Relaxed structures from a DFT study of MeOH adsorbed on amorphous Al2O3 with 7.2 F per nm²

They can include metastable forms and reference structures, such as a clean host or a free molecule. Learned potentials proposed many of the starting structures, and made any amorphous part.

A slab (Al36CF8H10O54), relaxed in r2SCAN+rVV10 with the first 52 atoms held:
109
Lattice="10.3634 0 0 -0.0736 10.699 0 0 0 28" pbc="T T F"
H 0.559 4.656 5
H 9.607 0.713 5.199
H 5.632 10.403 5.731
O 0.467 5.129 5.829
O 9.748 10.666 5.761
H 9.216 6.821 6.071
O 5.081 10.394 6.52
H 5.85 3.325 6.611
H 1.074 0.032 6.696
O 8.667 6.339 6.703
O 9.895 2.857 6.856
O 7.309 9.059 6.923
O 7.394 1.112 7.008
O 5.21 2.731 7.013
O 2.407 3.369 7.13
Al 9.449 4.684 7.081
Al 1.776 5.05 7.104
O 2.843 6.349 7.106
Al 8.641 10.293 7.097
O 1.708 0.529 7.281
Al 1.059 2.227 7.485
Al 5.694 1.061 7.626
O 7.882 4.029 7.639
O 9.609 8.793 7.656
Al 8.473 2.212 7.85
Al 5.698 9.097 7.78
Al 8.071 7.673 7.858
O 3.776 9.044 8.201
Al 3.864 3.176 8.336
O 0.419 4.942 8.326
O 9.387 0.712 8.424
Al 3.141 7.388 8.432
O 4.031 1.361 8.509
O 6.329 7.542 8.528
Al 2.936 10.63 8.5
O 5.972 10.427 8.972
Al 6.879 4.149 9.114
O 0.801 2.328 9.245
O 5.134 4.168 9.174
Al 10.305 8.272 9.16
O 1.593 7.613 9.329
O 9.011 7.104 9.36
O 7.605 2.534 9.503
O 2.728 4.054 9.619
Al 0.226 0.58 9.739
O 4.096 6.629 9.674
Al 0.954 4.024 9.782
O 1.936 10.629 9.955
O 7.274 5.504 10.122
Al 5.875 6.843 10.183
O 9.971 9.604 10.252
Al 4.009 4.947 10.604
Al 8.877 5.943 10.709
Al 5.89 10.095 10.682
O 10.068 4.605 10.89
Al 8.13 1.845 11.045
Al 1.991 7.236 11.042
O 9.808 1.267 11.228
O 6.34 8.38 11.209
O 7.008 0.568 11.469
O 2.489 5.625 11.535
O 5.22 5.712 11.639
O 0.31 7.435 11.653
Al 2.599 10.43 11.685
O 4.457 10.553 11.659
Al 10.078 9.138 11.902
O 2.773 8.526 11.981
O 8.045 3.244 12.113
O 2.294 1.429 12.325
O 5.21 2.499 12.306
O 8.614 5.907 12.53
O 0.902 10.181 12.59
Al 9.544 4.284 12.718
Al 0.445 1.2 12.752
Al 5.743 0.696 12.936
F 0.41 3.001 12.939
O 8.841 8.517 12.943
Al 7.057 8.489 12.953
Al 3.608 2.327 13.056
Al 6.632 3.172 13.196
Al 2.264 5.217 13.274
Al 9.968 6.955 13.343
Al 5.15 5.958 13.369
O 0.554 5.43 13.474
O 3.2 3.862 13.615
Al 2.769 8.131 13.721
O 6.601 9.999 13.678
O 6.487 7.064 13.811
O 3.481 6.513 13.857
O 9.512 1.162 14.049
O 6.161 4.643 14.014
F 4.264 1.024 14.057
O 6.812 1.685 14.082
F 1.07 7.872 14.15
O 8.716 4.089 14.404
Al 7.665 5.649 14.375
Al 7.91 0.4 14.662
F 3.444 9.278 14.673
F 9.029 6.747 14.857
Al 9.417 2.627 15.142
F 0.514 2.942 15.848
F 8.208 9.897 15.767
F 8.288 1.806 16.141
O 7.169 5.746 16.234
H 6.498 5.1 16.482
H 7.699 7.707 16.581
H 5.954 7.393 16.686
C 6.943 7.011 16.932
H 7.048 6.833 17.999

A slab (Al36CF8H10O54), relaxed in r2SCAN+rVV10 with the first 52 atoms held:
109
Lattice="10.3634 0 0 -0.0736 10.699 0 0 0 28" pbc="T T F"
H 0.559 4.656 5
H 9.607 0.713 5.199
H 5.632 10.403 5.731
O 0.467 5.129 5.829
O 9.748 10.666 5.761
H 9.216 6.821 6.071
O 5.081 10.394 6.52
H 5.85 3.325 6.611
H 1.074 0.032 6.696
O 8.667 6.339 6.703
O 9.895 2.857 6.856
O 7.309 9.059 6.923
O 7.394 1.112 7.008
O 5.21 2.731 7.013
O 2.407 3.369 7.13
Al 9.449 4.684 7.081
Al 1.776 5.05 7.104
O 2.843 6.349 7.106
Al 8.641 10.293 7.097
O 1.708 0.529 7.281
Al 1.059 2.227 7.485
Al 5.694 1.061 7.626
O 7.882 4.029 7.639
O 9.609 8.793 7.656
Al 8.473 2.212 7.85
Al 5.698 9.097 7.78
Al 8.071 7.673 7.858
O 3.776 9.044 8.201
Al 3.864 3.176 8.336
O 0.419 4.942 8.326
O 9.387 0.712 8.424
Al 3.141 7.388 8.432
O 4.031 1.361 8.509
O 6.329 7.542 8.528
Al 2.936 10.63 8.5
O 5.972 10.427 8.972
Al 6.879 4.149 9.114
O 0.801 2.328 9.245
O 5.134 4.168 9.174
Al 10.305 8.272 9.16
O 1.593 7.613 9.329
O 9.011 7.104 9.36
O 7.605 2.534 9.503
O 2.728 4.054 9.619
Al 0.226 0.58 9.739
O 4.096 6.629 9.674
Al 0.954 4.024 9.782
O 1.936 10.629 9.955
O 7.274 5.504 10.122
Al 5.875 6.843 10.183
O 9.971 9.604 10.252
Al 4.009 4.947 10.604
Al 8.874 5.947 10.699
Al 5.902 10.088 10.685
O 10.064 4.614 10.871
Al 8.138 1.836 11.035
Al 1.987 7.247 11.042
O 9.811 1.25 11.242
O 6.35 8.364 11.21
O 7.03 0.549 11.479
O 2.481 5.637 11.519
O 5.217 5.713 11.645
O 0.31 7.454 11.657
Al 2.604 10.429 11.694
O 4.471 10.541 11.667
Al 10.08 9.149 11.906
O 2.768 8.536 11.983
O 8.058 3.232 12.094
O 5.257 2.453 12.327
O 2.319 1.423 12.35
O 8.625 5.934 12.505
O 0.894 10.194 12.606
Al 9.557 4.294 12.682
Al 0.458 1.217 12.775
Al 5.745 0.684 12.944
F 0.433 3.011 12.856
Al 7.058 8.423 12.942
O 8.845 8.545 12.97
Al 3.641 2.324 13.064
Al 6.678 3.143 13.209
Al 2.275 5.227 13.257
Al 9.973 6.955 13.341
Al 5.144 5.908 13.389
O 3.281 3.903 13.531
O 0.568 5.437 13.458
Al 2.772 8.132 13.724
O 6.619 9.954 13.652
O 6.49 7.025 13.848
O 3.48 6.517 13.854
O 6.188 4.61 13.998
F 4.291 1.025 14.079
O 9.515 1.197 14.114
O 6.862 1.659 14.116
F 1.07 7.876 14.155
O 8.769 4.106 14.332
Al 7.67 5.612 14.402
Al 7.934 0.319 14.51
F 3.438 9.308 14.645
F 9.02 6.751 14.854
Al 9.486 2.713 15.179
F 0.722 2.955 15.573
F 8.149 10.238 15.938
O 7.331 5.372 16.277
F 8.44 2.599 16.49
H 7.507 4.441 16.519
H 7.566 7.273 17.005
C 7.78 6.261 17.334
H 8.85 6.14 17.493
H 7.22 6.029 18.236

A slab (Al36CF8H10O54), relaxed in r2SCAN+rVV10 with the first 52 atoms held:
109
Lattice="10.3634 0 0 -0.0736 10.699 0 0 0 28" pbc="T T F"
H 0.559 4.656 5
H 9.607 0.713 5.199
H 5.632 10.403 5.731
O 0.467 5.129 5.829
O 9.748 10.666 5.761
H 9.216 6.821 6.071
O 5.081 10.394 6.52
H 5.85 3.325 6.611
H 1.074 0.032 6.696
O 8.667 6.339 6.703
O 9.895 2.857 6.856
O 7.309 9.059 6.923
O 7.394 1.112 7.008
O 5.21 2.731 7.013
O 2.407 3.369 7.13
Al 9.449 4.684 7.081
Al 1.776 5.05 7.104
O 2.843 6.349 7.106
Al 8.641 10.293 7.097
O 1.708 0.529 7.281
Al 1.059 2.227 7.485
Al 5.694 1.061 7.626
O 7.882 4.029 7.639
O 9.609 8.793 7.656
Al 8.473 2.212 7.85
Al 5.698 9.097 7.78
Al 8.071 7.673 7.858
O 3.776 9.044 8.201
Al 3.864 3.176 8.336
O 0.419 4.942 8.326
O 9.387 0.712 8.424
Al 3.141 7.388 8.432
O 4.031 1.361 8.509
O 6.329 7.542 8.528
Al 2.936 10.63 8.5
O 5.972 10.427 8.972
Al 6.879 4.149 9.114
O 0.801 2.328 9.245
O 5.134 4.168 9.174
Al 10.305 8.272 9.16
O 1.593 7.613 9.329
O 9.011 7.104 9.36
O 7.605 2.534 9.503
O 2.728 4.054 9.619
Al 0.226 0.58 9.739
O 4.096 6.629 9.674
Al 0.954 4.024 9.782
O 1.936 10.629 9.955
O 7.274 5.504 10.122
Al 5.875 6.843 10.183
O 9.971 9.604 10.252
Al 4.009 4.947 10.604
Al 8.878 5.942 10.708
Al 5.89 10.095 10.681
O 10.068 4.603 10.891
Al 8.131 1.844 11.044
Al 1.991 7.236 11.041
O 9.808 1.266 11.229
O 6.342 8.38 11.207
O 7.008 0.568 11.469
O 2.486 5.625 11.533
O 5.217 5.715 11.642
O 0.309 7.434 11.652
Al 2.599 10.428 11.686
O 4.457 10.551 11.659
Al 10.078 9.137 11.902
O 2.771 8.526 11.979
O 8.047 3.241 12.114
O 2.292 1.428 12.326
O 5.21 2.495 12.303
O 8.614 5.907 12.529
O 0.901 10.179 12.59
Al 9.544 4.284 12.719
Al 0.444 1.196 12.753
Al 5.741 0.695 12.934
F 0.406 2.997 12.948
Al 7.058 8.486 12.949
O 8.842 8.518 12.944
Al 3.608 2.327 13.054
Al 6.63 3.17 13.192
Al 2.265 5.219 13.272
Al 9.967 6.955 13.342
Al 5.149 5.958 13.376
O 0.555 5.429 13.473
O 3.201 3.864 13.61
Al 2.767 8.133 13.72
O 6.603 9.998 13.675
O 6.489 7.065 13.809
O 3.478 6.516 13.855
O 6.167 4.642 14.004
F 4.265 1.026 14.056
O 9.511 1.155 14.054
O 6.812 1.685 14.082
F 1.067 7.871 14.15
O 8.721 4.092 14.406
Al 7.658 5.649 14.37
Al 7.904 0.396 14.655
F 3.427 9.294 14.664
F 9.027 6.746 14.855
Al 9.421 2.627 15.135
F 0.516 2.945 15.849
F 8.186 9.917 15.79
F 8.289 1.84 16.153
O 7.132 5.752 16.214
H 7.51 7.738 16.585
H 6.838 4.948 16.653
C 7.446 6.816 17.157
H 8.399 6.606 17.638
H 6.64 6.879 17.884
